Relaxed structures from a DFT study of SiPh(OMe)3 adsorbed on amorphous SiO2 with 2.1 OSiMe3 and 2.1 OH per nm²

They can include metastable forms and reference structures, such as a clean host or a free molecule. Learned potentials proposed many of the starting structures, and made any amorphous part.

A slab (C18H50O63Si33), relaxed in r2SCAN+rVV10 with the first 34 atoms held:
164
Lattice="12.0481 0 0 -0.1842 12.0409 0 0 0 38" pbc="T T F"
H 6.495 8.504 5
H 1.397 2.37 5.221
H 5.891 4.253 5.189
H 11.44 11.547 5.236
O 0.269 11.591 5.618
O 0.771 2.226 5.933
O 8.161 3.645 6.092
H 10.633 4.226 6.212
Si 6.606 3.958 6.436
Si 6.571 8.685 6.449
Si 0.771 0.764 6.654
O 7.192 10.182 6.744
H 2.94 4.14 6.884
Si 9.444 3.98 7.027
O 5.941 2.668 7.147
O 7.549 7.546 7.092
O 5.076 8.57 7.086
O 2.237 0.405 7.21
O 6.488 5.182 7.481
O 9.145 0.083 7.704
O 11.695 0.874 7.784
O 9.067 5.368 7.81
O 3.884 10.753 7.875
O 9.703 2.679 7.951
Si 7.654 6.183 7.968
Si 7.948 10.878 8
Si 3.326 0.06 8.346
Si 10.2 1.178 8.301
Si 4.285 9.267 8.312
O 8.806 9.659 8.647
O 2.967 8.441 8.835
O 6.863 11.426 9.101
O 5.329 9.28 9.562
O 2.308 11.819 9.685
Si 3.017 4.29 8.329
O 3.004 5.887 8.454
O 4.469 1.167 8.662
Si 5.366 2.516 8.664
O 4.39 3.751 8.989
O 1.817 3.568 9.149
O 7.334 6.407 9.543
Si 2.838 7.016 9.565
O 6.547 2.632 9.783
O 10.345 1.087 9.906
Si 9.194 9.481 10.22
O 1.392 6.768 10.266
O 10.677 10.004 10.53
O 11.756 3.256 10.563
O 4.12 7.024 10.573
Si 1.324 3.296 10.671
O 9.003 7.964 10.715
Si 7.095 11.486 10.71
O 9.066 3.174 10.754
Si 10.471 2.35 10.926
Si 4.954 8.396 10.903
Si 7.622 2.458 10.984
Si 7.661 7.088 10.968
Si 2.005 0.271 11.14
O 7.914 0.873 11.091
O 8.172 10.365 11.091
O 1.974 1.904 11.231
O 0.326 11.789 11.381
O 6.393 7.981 11.476
O 1.751 4.562 11.627
Si 1.196 6.097 11.739
O 5.826 11.279 11.69
Si 11.394 10.605 11.847
O 3.975 9.232 11.874
O 7.943 6.087 12.205
O 2.751 11.596 12.262
O 10.724 1.836 12.425
O 11.753 6.052 12.381
O 0.19 9.349 12.437
O 7.146 2.882 12.479
O 1.969 7.191 12.677
O 10.347 11.282 12.901
Si 3.376 10.267 12.963
Si 5.948 11.326 13.342
Si 1.165 8.446 13.371
Si 10.268 0.74 13.526
Si 8.231 6.586 13.741
O 6.161 0.831 13.789
Si 7.335 1.932 13.801
O 9.787 7.012 13.832
H 7.417 9.64 13.808
O 8.743 1.151 13.888
Si 11.287 6.466 13.901
O 2.296 9.476 13.896
O 7.258 10.604 13.893
O 4.566 10.731 13.932
H 4.38 6.877 14.122
O 7.459 7.963 14.115
H 4.644 4.303 14.222
H 4.02 2.655 14.269
O 0.204 7.69 14.436
H 1.974 0.252 14.479
H 6.6 7.93 14.599
H 7.659 4.537 14.689
O 7.812 5.484 14.829
O 11.125 0.895 14.871
C 4.324 3.501 14.892
O 11.413 5.219 14.9
O 7.094 2.866 15.098
H 11.23 9.961 15.065
C 4.33 7.067 15.195
H 3.441 3.848 15.434
C 1.797 0.469 15.534
H 3.306 7.346 15.451
O 5.226 8.141 15.495
H 2.055 1.519 15.693
H 4.617 6.164 15.738
Si 0.027 0.14 15.999
Si 5.699 2.986 16.041
C 11.475 10.368 16.046
H 5.002 0.596 16.122
H 2.304 11.897 16.118
H 10.176 2.833 16.275
H 8.184 9.329 16.347
H 7.976 11.082 16.34
Si 11.235 5.058 16.547
H 0.258 9.787 16.454
H 8.994 4.1 16.615
H 1.263 3.725 16.74
H 10.607 10.193 16.688
C 5.315 1.352 16.842
C 9.986 3.728 16.871
H 9.635 6.912 16.883
C 7.746 10.17 16.89
H 6.456 5.171 16.978
H 1.584 5.449 16.955
H 11.297 7.504 17.046
Si 5.48 8.68 17.033
O 6.327 10.056 16.992
C 0.886 4.643 17.199
C 10.629 6.669 17.27
H 6.175 0.961 17.393
C 6.082 4.225 17.368
H 4.5 1.496 17.559
C 11.691 0.857 17.677
O 6.302 7.454 17.727
H -0.015 1.885 17.796
H 10.615 0.834 17.87
H 9.978 3.439 17.925
C 3.885 9.011 17.905
H 8.182 10.224 17.892
H 6.837 3.815 18.044
H 5.187 4.434 17.963
H 3.299 6.935 17.993
H 4.168 11.137 18.028
C 3.02 7.957 18.232
H 0.893 4.505 18.284
C 3.508 10.31 18.261
H 0.128 0.246 18.442
H 10.543 6.587 18.358
C 1.808 8.194 18.867
C 2.303 10.549 18.911
H 1.147 7.367 19.098
C 6.68 7.412 19.093
C 1.447 9.494 19.206
H 2.033 11.562 19.186
H 6.991 6.392 19.323
H 7.518 8.088 19.286
H 5.845 7.684 19.747
H 0.5 9.681 19.7

A slab (C18H50O63Si33), relaxed in r2SCAN+rVV10 with the first 34 atoms held:
164
Lattice="12.0481 0 0 -0.1842 12.0409 0 0 0 38" pbc="T T F"
H 6.495 8.504 5
H 1.397 2.37 5.221
H 5.891 4.253 5.189
H 11.44 11.547 5.236
O 0.269 11.591 5.618
O 0.771 2.226 5.933
O 8.161 3.645 6.092
H 10.633 4.226 6.212
Si 6.606 3.958 6.436
Si 6.571 8.685 6.449
Si 0.771 0.764 6.654
O 7.192 10.182 6.744
H 2.94 4.14 6.884
Si 9.444 3.98 7.027
O 5.941 2.668 7.147
O 7.549 7.546 7.092
O 5.076 8.57 7.086
O 2.237 0.405 7.21
O 6.488 5.182 7.481
O 9.145 0.083 7.704
O 11.695 0.874 7.784
O 9.067 5.368 7.81
O 3.884 10.753 7.875
O 9.703 2.679 7.951
Si 7.654 6.183 7.968
Si 7.948 10.878 8
Si 3.326 0.06 8.346
Si 10.2 1.178 8.301
Si 4.285 9.267 8.312
O 8.806 9.659 8.647
O 2.967 8.441 8.835
O 6.863 11.426 9.101
O 5.329 9.28 9.562
O 2.308 11.819 9.685
Si 3.015 4.289 8.33
O 3.011 5.886 8.449
O 4.47 1.164 8.661
Si 5.365 2.513 8.664
O 4.386 3.744 8.991
O 1.808 3.579 9.153
O 7.329 6.418 9.537
Si 2.851 7.014 9.563
O 6.547 2.616 9.782
O 10.349 1.097 9.908
Si 9.191 9.483 10.221
O 1.409 6.764 10.271
O 10.659 10.039 10.537
O 11.749 3.259 10.585
O 4.14 7.016 10.563
Si 1.319 3.301 10.677
O 9.017 7.962 10.71
Si 7.09 11.482 10.711
O 9.053 3.168 10.785
Si 10.463 2.351 10.942
Si 4.969 8.387 10.901
Si 7.611 2.438 10.992
Si 7.672 7.088 10.962
Si 2.007 0.273 11.137
O 7.933 0.858 11.085
O 8.149 10.345 11.095
O 1.971 1.906 11.226
O 0.335 11.787 11.413
O 6.413 7.988 11.483
O 1.755 4.56 11.636
Si 1.208 6.098 11.744
O 5.824 11.303 11.704
O 3.982 9.23 11.855
Si 11.382 10.612 11.864
O 7.961 6.052 12.163
O 2.784 11.608 12.236
O 10.713 1.83 12.444
O 11.764 6.061 12.381
O 0.157 9.333 12.432
O 7.084 2.83 12.477
O 1.973 7.197 12.684
Si 3.376 10.266 12.936
O 10.341 11.29 12.929
Si 1.157 8.453 13.363
Si 5.935 11.298 13.357
Si 10.242 0.75 13.552
Si 8.326 6.424 13.709
H 7.252 9.515 13.666
Si 7.291 1.927 13.829
H 4.12 3.016 13.818
H 4.809 4.643 13.805
O 9.81 7.083 13.79
O 6.168 0.776 13.871
O 8.714 1.165 13.912
Si 11.298 6.485 13.898
O 2.279 9.501 13.851
O 7.21 10.464 13.866
O 4.553 10.698 13.933
H 1.91 0.771 13.982
O 7.276 7.564 14.207
C 4.378 3.87 14.449
O 0.21 7.708 14.448
O 8.425 5.13 14.644
H 7.805 4.385 14.711
O 11.048 0.887 14.931
H 1.725 2.245 14.918
H 3.446 4.266 14.864
O 11.427 5.24 14.896
C 1.807 1.158 14.996
O 7.005 2.914 15.082
H 7.438 7.972 15.089
H 11.744 10.147 15.085
H 2.731 0.918 15.525
H 5.359 8.011 15.529
H 3.092 7.097 15.585
H 9.66 8.736 15.602
H 9.048 10.399 15.552
Si 0.318 0.435 15.831
Si 5.556 3.4 15.811
C 0.184 10.621 15.938
H 1.21 10.256 15.989
C 9.105 9.491 16.155
H 4.907 1.063 16.344
H 10.269 2.764 16.267
H 6.339 5.717 16.277
C 3.394 7.821 16.335
C 4.683 8.34 16.308
O 7.781 8.987 16.41
Si 11.305 5.011 16.537
H 1.413 3.783 16.612
H 8.948 0.328 16.66
H 9.095 3.994 16.731
H 11.72 10.277 16.839
C 4.907 2.019 16.872
C 10.111 3.636 16.902
C 5.984 4.87 16.866
H 1.647 5.503 16.912
O 6.896 11.503 16.956
C 0.993 4.653 17.122
H 9.625 6.747 17.059
H 11.247 7.455 17.061
H 9.615 9.693 17.1
H 3.883 2.246 17.182
C 8.095 0.386 17.341
H 7.683 1.392 17.275
C 10.668 6.572 17.34
H 1.486 7.846 17.318
C 2.495 8.24 17.308
C 5.1 9.276 17.261
H 5.099 5.2 17.417
Si 6.818 9.937 17.366
C 0.151 1.057 17.578
H 6.759 4.619 17.596
H 0.235 2.136 17.683
H 5.505 1.895 17.777
H 10.193 3.318 17.945
H 11.248 0.744 18.017
H 0.951 0.599 18.169
H 1.034 4.463 18.198
C 4.177 9.688 18.234
C 2.886 9.18 18.255
H 8.43 0.197 18.365
H 10.704 6.476 18.429
O 7.396 9.866 18.898
H 8.313 8.003 19.04
H 2.183 9.514 19.01
H 4.477 10.412 18.986
H 6.637 8.07 19.633
C 7.58 8.624 19.563
H 7.943 8.831 20.57

A slab (C18H50O63Si33), relaxed in r2SCAN+rVV10 with the first 34 atoms held:
164
Lattice="12.0481 0 0 -0.1842 12.0409 0 0 0 38" pbc="T T F"
H 6.495 8.504 5
H 1.397 2.37 5.221
H 5.891 4.253 5.189
H 11.44 11.547 5.236
O 0.269 11.591 5.618
O 0.771 2.226 5.933
O 8.161 3.645 6.092
H 10.633 4.226 6.212
Si 6.606 3.958 6.436
Si 6.571 8.685 6.449
Si 0.771 0.764 6.654
O 7.192 10.182 6.744
H 2.94 4.14 6.884
Si 9.444 3.98 7.027
O 5.941 2.668 7.147
O 7.549 7.546 7.092
O 5.076 8.57 7.086
O 2.237 0.405 7.21
O 6.488 5.182 7.481
O 9.145 0.083 7.704
O 11.695 0.874 7.784
O 9.067 5.368 7.81
O 3.884 10.753 7.875
O 9.703 2.679 7.951
Si 7.654 6.183 7.968
Si 7.948 10.878 8
Si 3.326 0.06 8.346
Si 10.2 1.178 8.301
Si 4.285 9.267 8.312
O 8.806 9.659 8.647
O 2.967 8.441 8.835
O 6.863 11.426 9.101
O 5.329 9.28 9.562
O 2.308 11.819 9.685
Si 3.017 4.29 8.329
O 3.004 5.887 8.453
O 4.469 1.167 8.662
Si 5.366 2.516 8.664
O 4.39 3.751 8.989
O 1.818 3.569 9.15
O 7.333 6.406 9.543
Si 2.838 7.016 9.565
O 6.546 2.631 9.783
O 10.344 1.087 9.906
Si 9.195 9.48 10.22
O 1.392 6.767 10.265
O 10.678 10.001 10.529
O 11.755 3.255 10.562
O 4.12 7.024 10.573
Si 1.323 3.295 10.672
O 9.002 7.963 10.714
Si 7.096 11.485 10.71
O 9.066 3.173 10.754
Si 10.47 2.35 10.926
Si 4.953 8.396 10.902
Si 7.621 2.457 10.983
Si 7.66 7.087 10.968
Si 2.005 0.27 11.14
O 7.913 0.872 11.091
O 8.173 10.365 11.091
O 1.972 1.903 11.231
O 0.327 11.787 11.382
O 6.393 7.981 11.476
O 1.747 4.561 11.629
Si 1.193 6.097 11.738
O 5.828 11.275 11.692
Si 11.394 10.603 11.847
O 3.973 9.231 11.873
O 7.939 6.087 12.205
O 2.752 11.596 12.262
O 10.724 1.835 12.425
O 11.749 6.057 12.377
O 0.188 9.347 12.439
O 7.145 2.88 12.478
O 1.968 7.19 12.677
O 10.346 11.281 12.899
Si 3.375 10.266 12.963
Si 5.949 11.321 13.344
Si 1.164 8.445 13.371
Si 10.269 0.739 13.526
Si 8.232 6.586 13.74
O 6.163 0.827 13.789
Si 7.335 1.929 13.8
O 9.782 7.038 13.817
H 7.407 9.632 13.818
O 8.744 1.15 13.888
Si 11.277 6.474 13.894
O 2.295 9.475 13.895
O 7.257 10.597 13.897
O 4.566 10.726 13.932
H 4.364 6.846 14.135
O 7.442 7.951 14.123
H 4.626 4.285 14.231
H 4.017 2.632 14.279
O 0.204 7.687 14.437
H 1.972 0.252 14.478
H 6.584 7.909 14.607
H 7.666 4.533 14.687
O 7.849 5.475 14.83
O 11.127 0.893 14.87
C 4.316 3.48 14.901
O 11.381 5.223 14.891
O 7.091 2.865 15.096
H 11.222 9.959 15.062
C 4.305 7.046 15.205
H 3.432 3.82 15.447
H 3.281 7.338 15.447
C 1.797 0.459 15.535
O 5.208 8.115 15.505
H 2.059 1.507 15.705
H 4.577 6.145 15.76
Si 0.026 0.135 15.998
Si 5.701 2.976 16.044
C 11.465 10.364 16.044
H 5.019 0.581 16.132
H 2.302 11.879 16.113
H 10.181 2.82 16.271
H 8.162 9.293 16.32
H 7.982 11.05 16.381
Si 11.206 5.061 16.538
H 0.244 9.779 16.455
H 8.98 4.068 16.615
H 1.248 3.751 16.736
H 10.594 10.194 16.683
C 5.332 1.341 16.849
C 9.979 3.712 16.867
H 1.553 5.479 16.93
H 9.575 6.884 16.879
C 7.738 10.121 16.895
H 6.455 5.165 16.975
H 11.226 7.51 17.026
Si 5.45 8.665 17.041
O 6.318 10.028 16.993
C 0.864 4.669 17.187
C 10.577 6.663 17.26
H 6.197 0.956 17.395
C 6.081 4.219 17.368
H 4.52 1.48 17.57
C 11.694 0.851 17.676
H -0.012 1.88 17.793
O 6.247 7.433 17.757
H 10.62 0.828 17.875
H 9.981 3.423 17.921
C 3.856 9.028 17.901
H 8.176 10.129 17.898
H 6.837 3.812 18.045
H 5.186 4.43 17.961
H 3.218 6.965 17.977
H 4.191 11.145 18.038
C 2.965 7.993 18.221
H 0.877 4.543 18.273
H 10.502 6.584 18.349
C 3.51 10.333 18.266
H 0.136 0.242 18.44
C 1.76 8.256 18.86
C 2.312 10.598 18.919
H 1.079 7.444 19.087
C 6.598 7.39 19.13
C 1.432 9.562 19.208
H 2.068 11.616 19.201
H 7.453 8.041 19.333
H 6.872 6.363 19.373
H 0.491 9.77 19.707
H 5.761 7.694 19.767

A slab (C18H50O63Si33), relaxed in r2SCAN+rVV10 with the first 34 atoms held:
164
Lattice="12.0481 0 0 -0.1842 12.0409 0 0 0 38" pbc="T T F"
H 6.495 8.504 5
H 1.397 2.37 5.221
H 5.891 4.253 5.189
H 11.44 11.547 5.236
O 0.269 11.591 5.618
O 0.771 2.226 5.933
O 8.161 3.645 6.092
H 10.633 4.226 6.212
Si 6.606 3.958 6.436
Si 6.571 8.685 6.449
Si 0.771 0.764 6.654
O 7.192 10.182 6.744
H 2.94 4.14 6.884
Si 9.444 3.98 7.027
O 5.941 2.668 7.147
O 7.549 7.546 7.092
O 5.076 8.57 7.086
O 2.237 0.405 7.21
O 6.488 5.182 7.481
O 9.145 0.083 7.704
O 11.695 0.874 7.784
O 9.067 5.368 7.81
O 3.884 10.753 7.875
O 9.703 2.679 7.951
Si 7.654 6.183 7.968
Si 7.948 10.878 8
Si 3.326 0.06 8.346
Si 10.2 1.178 8.301
Si 4.285 9.267 8.312
O 8.806 9.659 8.647
O 2.967 8.441 8.835
O 6.863 11.426 9.101
O 5.329 9.28 9.562
O 2.308 11.819 9.685
Si 3.018 4.295 8.329
O 3.029 5.892 8.447
O 4.473 1.161 8.659
Si 5.365 2.512 8.666
O 4.385 3.743 8.991
O 1.807 3.598 9.154
O 7.315 6.438 9.526
Si 2.853 7.015 9.564
O 6.533 2.607 9.802
O 10.339 1.098 9.907
Si 9.2 9.475 10.214
O 1.405 6.77 10.251
O 10.672 10.031 10.501
O 11.736 3.263 10.554
O 4.137 7.021 10.571
Si 1.305 3.315 10.672
O 9.008 7.964 10.716
Si 7.1 11.48 10.702
O 9.036 3.171 10.78
Si 10.453 2.362 10.929
Si 4.966 8.391 10.906
Si 7.605 2.43 11.007
Si 7.665 7.08 10.961
Si 2.008 0.289 11.139
O 7.939 0.85 11.084
O 8.171 10.352 11.105
O 1.971 1.923 11.217
O 0.324 11.819 11.387
O 6.41 7.986 11.5
O 1.705 4.577 11.64
Si 1.163 6.12 11.726
O 5.845 11.273 11.701
O 3.966 9.243 11.843
Si 11.393 10.624 11.823
O 7.959 6.007 12.115
O 11.702 6.133 12.313
O 2.766 11.623 12.262
O 10.709 1.853 12.43
O 0.187 9.368 12.391
O 7.098 2.774 12.51
O 1.938 7.202 12.676
Si 3.357 10.264 12.939
O 10.308 11.285 12.862
H 7.971 10.268 13.335
Si 5.95 11.221 13.346
Si 1.137 8.466 13.357
Si 10.293 0.746 13.526
H 4.385 3.259 13.6
H 5.181 4.83 13.745
Si 8.301 6.273 13.697
Si 11.239 6.522 13.85
O 9.724 7.06 13.776
O 7.144 10.231 13.833
O 6.221 0.688 13.886
O 8.754 1.091 13.927
Si 7.328 1.857 13.85
O 2.266 9.501 13.86
O 4.562 10.66 13.93
H 7.07 8.102 14.234
C 4.625 4.067 14.297
H 3.695 6.98 14.404
O 7.147 7.155 14.412
O 0.127 7.76 14.398
O 8.543 4.891 14.455
H 3.68 4.511 14.617
H 7.888 4.23 14.725
O 11.209 0.859 14.832
O 11.451 5.257 14.797
H 4.673 8.327 15.029
O 7.037 2.795 15.134
H 11.011 9.714 15.085
H 1.65 11.693 15.082
C 4.168 7.395 15.293
H 4.917 6.694 15.659
Si 5.582 3.408 15.751
H 9.561 10.379 15.832
H 4.416 1.228 15.903
H 0.975 2.97 15.855
C 10.645 10.28 15.94
C 1.279 11.815 16.101
Si 11.474 11.936 16.12
H 1.944 4.403 16.213
H 9.87 3.093 16.34
O 3.148 7.635 16.267
Si 11.583 4.885 16.408
H 1.919 0.676 16.517
C 1.067 3.829 16.525
H 6.669 5.509 16.525
C 4.619 2.057 16.585
H 6.63 0.059 16.723
H 4.314 10.859 16.741
H 1.622 10.954 16.681
H 10.835 9.669 16.828
H 3.656 2.465 16.906
H 9.2 4.613 16.933
C 10.073 3.96 16.97
C 6.098 4.697 16.983
H 0.539 7.069 17.082
H 10.827 7.084 17.192
C 5.196 10.417 17.197
C 6.394 11.121 17.186
C 11.719 6.474 17.37
H 5.125 1.663 17.468
H 1.248 3.457 17.536
H 5.231 5.141 17.48
C 11.095 0.707 17.699
H 10.029 0.939 17.691
H 6.723 4.238 17.755
Si 3.534 8.191 17.751
C 5.116 9.146 17.78
C 7.529 10.568 17.766
H 8.46 11.121 17.769
H 11.634 1.638 17.88
H 10.198 3.614 18
O 2.216 9.075 18.149
H 2.405 5.554 18.192
C 6.276 8.599 18.344
C 7.473 9.304 18.339
H 11.771 6.28 18.445
H 11.289 0.039 18.543
O 3.777 6.984 18.829
H 6.234 7.614 18.795
H 8.361 8.869 18.783
C 2.826 5.97 19.11
C 2.094 9.704 19.416
H 2.711 10.606 19.462
H 1.049 9.981 19.557
H 3.328 5.175 19.663
H 2.007 6.362 19.721
H 2.393 9.035 20.23

A slab (C9H36O60Si32), relaxed in r2SCAN+rVV10 with the first 34 atoms held:
137
Lattice="12.0481 0 0 -0.1842 12.0409 0 0 0 31" pbc="T T F"
H 6.495 8.504 5
H 1.397 2.37 5.221
H 5.891 4.253 5.189
H 11.44 11.547 5.236
O 0.269 11.591 5.618
O 0.771 2.226 5.933
O 8.161 3.645 6.092
H 10.633 4.226 6.212
Si 6.606 3.958 6.436
Si 6.571 8.685 6.449
Si 0.771 0.764 6.654
O 7.192 10.182 6.744
H 2.94 4.14 6.884
Si 9.444 3.98 7.027
O 5.941 2.668 7.147
O 7.549 7.546 7.092
O 5.076 8.57 7.086
O 2.237 0.405 7.21
O 6.488 5.182 7.481
O 9.145 0.083 7.704
O 11.695 0.874 7.784
O 9.067 5.368 7.81
O 3.884 10.753 7.875
O 9.703 2.679 7.951
Si 7.654 6.183 7.968
Si 7.948 10.878 8
Si 3.326 0.06 8.346
Si 10.2 1.178 8.301
Si 4.285 9.267 8.312
O 8.806 9.659 8.647
O 2.967 8.441 8.835
O 6.863 11.426 9.101
O 5.329 9.28 9.562
O 2.308 11.819 9.685
Si 3.019 4.295 8.328
O 3.025 5.891 8.449
O 4.469 1.163 8.659
Si 5.363 2.512 8.661
O 4.387 3.745 8.991
O 1.811 3.592 9.151
O 7.324 6.42 9.537
Si 2.848 7.015 9.564
O 6.545 2.61 9.775
O 10.342 1.096 9.907
Si 9.202 9.477 10.216
O 1.397 6.766 10.252
O 11.742 3.267 10.548
O 10.675 10.024 10.52
O 4.131 7.024 10.573
Si 1.31 3.311 10.669
O 9.014 7.958 10.709
Si 7.102 11.471 10.711
O 9.044 3.172 10.765
Si 10.46 2.363 10.924
Si 4.958 8.397 10.905
Si 7.61 2.433 10.981
Si 7.663 7.094 10.96
Si 2.005 0.285 11.138
O 7.929 0.854 11.086
O 8.171 10.346 11.093
O 1.97 1.919 11.218
O 0.324 11.811 11.379
O 6.406 7.996 11.486
O 1.716 4.573 11.637
Si 1.173 6.115 11.729
O 5.852 11.256 11.717
O 3.962 9.248 11.844
Si 11.382 10.634 11.841
O 7.943 6.06 12.167
O 2.755 11.619 12.267
O 10.717 1.868 12.429
O 11.721 6.108 12.351
O 0.174 9.379 12.432
O 7.083 2.82 12.465
O 1.947 7.206 12.667
Si 3.365 10.269 12.945
O 10.324 11.32 12.88
Si 1.148 8.465 13.355
Si 5.961 11.249 13.368
Si 10.267 0.774 13.53
H 4.522 4.053 13.528
Si 8.294 6.401 13.72
Si 7.305 1.914 13.812
H 4.057 2.365 13.775
O 9.766 7.072 13.816
H 7.266 9.465 13.786
O 6.215 0.732 13.865
O 8.745 1.195 13.921
Si 11.271 6.509 13.884
O 2.285 9.484 13.873
O 7.216 10.423 13.936
O 4.559 10.683 13.933
O 7.213 7.539 14.217
C 4.195 3.326 14.277
O 0.177 7.736 14.426
H 3.217 3.649 14.642
H 7.73 4.375 14.749
O 8.345 5.127 14.677
H 1.617 11.81 14.798
O 11.151 0.908 14.859
O 11.44 5.248 14.85
O 6.947 2.897 15.052
H 10.937 9.795 15.055
H 7.169 7.655 15.171
Si 5.407 3.207 15.684
H 5.685 5.66 15.843
C 1.367 11.963 15.849
C 10.752 10.325 15.989
H 1.147 3.123 16.079
H 9.668 10.443 16.084
Si 11.568 11.994 16.08
H 1.99 0.875 16.153
H 4.868 0.889 16.342
H 9.97 3.003 16.331
H 1.942 4.663 16.434
H 1.854 11.171 16.422
Si 11.538 4.91 16.473
C 5.554 4.844 16.558
C 1.107 4.014 16.711
H 11.093 9.681 16.804
C 4.98 1.841 16.866
H 9.166 4.462 16.909
C 10.083 3.876 16.977
H 4.646 5.047 17.13
H 0.347 7.14 17.159
H 10.634 7.094 17.213
H 6.398 4.857 17.252
H 4.036 2.057 17.374
C 11.539 6.516 17.422
H 5.751 1.723 17.631
C 11.336 0.715 17.726
H 1.253 3.704 17.749
H 11.789 1.699 17.849
H 10.258 0.818 17.865
H 10.195 3.527 18.006
H 11.716 0.072 18.526
H 11.569 6.329 18.499

The free adsorbate (C9H14O3Si), relaxed in r2SCAN+rVV10:
27
C9H14O3Si
Si 0.63 0.384 -0.147
C -1.472 -1.283 -1.11
C -2.773 -1.772 -1.122
C -3.714 -1.267 -0.233
C -3.354 -0.271 0.668
C -2.054 0.217 0.675
C -1.091 -0.278 -0.214
H -0.74 -1.681 -1.803
H -3.052 -2.549 -1.824
H -4.728 -1.649 -0.242
H -4.086 0.124 1.361
H -1.784 0.996 1.381
C 1.403 -0.931 2.05
O 1.27 0.303 1.36
H 1.9 -0.737 2.999
H 0.423 -1.377 2.247
H 2.002 -1.644 1.475
C 2.839 -0.222 -1.521
O 1.493 -0.53 -1.192
H 3.456 -0.115 -0.623
H 2.894 0.704 -2.101
H 3.237 -1.038 -2.124
C 1.498 2.96 0.036
O 0.661 1.963 -0.527
H 1.587 2.839 1.118
H 2.498 2.923 -0.406
H 1.057 3.933 -0.183
